Relaxed surfaces of RhTe2 (P-3m1)

Miller indices refer to the conventional cell with roughly a = 3.9 Å, c = 5.5 Å. A slab's termination, or an adsorbate's site, needn't be the most stable one. Unless it was free, the lattice is the bulk crystal's, which may come from another functional.

A (0001) slab with O added as an adsorbate (ORh6Te12), relaxed in RPBE with the first 9 atoms held:
19
Lattice="0 6.8188 0 -5.9053 3.4094 0 0 0 22.5177" pbc="T T F"
Te -1.968 1.136 5.738
Te -3.937 4.546 5.738
Te 0 4.546 5.738
Rh 0 0 7.177
Rh -1.968 3.409 7.177
Rh -3.937 6.819 7.177
Te -3.937 2.273 8.573
Te 0 2.273 8.573
Te -1.968 5.682 8.573
Te -1.954 1.145 11.434
Te 0 4.53 11.434
Te -3.951 4.554 11.434
Rh -2.013 3.435 12.878
Rh -3.892 6.844 12.878
Rh 0 6.768 12.878
Te 0 2.273 14.161
Te -3.937 2.273 14.326
Te -1.968 5.682 14.326
O 0 2.273 16.006

A (0001) slab with CO added as an adsorbate (CORh6Te12), relaxed in RPBE with the first 9 atoms held:
20
Lattice="0 6.8188 0 -5.9053 3.4094 0 0 0 22.5177" pbc="T T F"
Te -1.968 1.136 5.738
Te -3.937 4.546 5.738
Te 0 4.546 5.738
Rh 0 0 7.177
Rh -1.968 3.409 7.177
Rh -3.937 6.819 7.177
Te -3.937 2.273 8.573
Te 0 2.273 8.573
Te -1.968 5.682 8.573
Te -1.966 1.135 11.448
Te -3.937 4.549 11.446
Te -0.003 4.545 11.446
Rh -5.9 3.407 12.853
Rh -1.973 3.408 12.852
Rh -3.937 6.824 12.852
Te -3.936 2.273 14.294
Te 0 2.274 14.285
Te -1.969 5.683 14.285
C -0.817 0.528 18.719
O -1.744 1.018 19.166
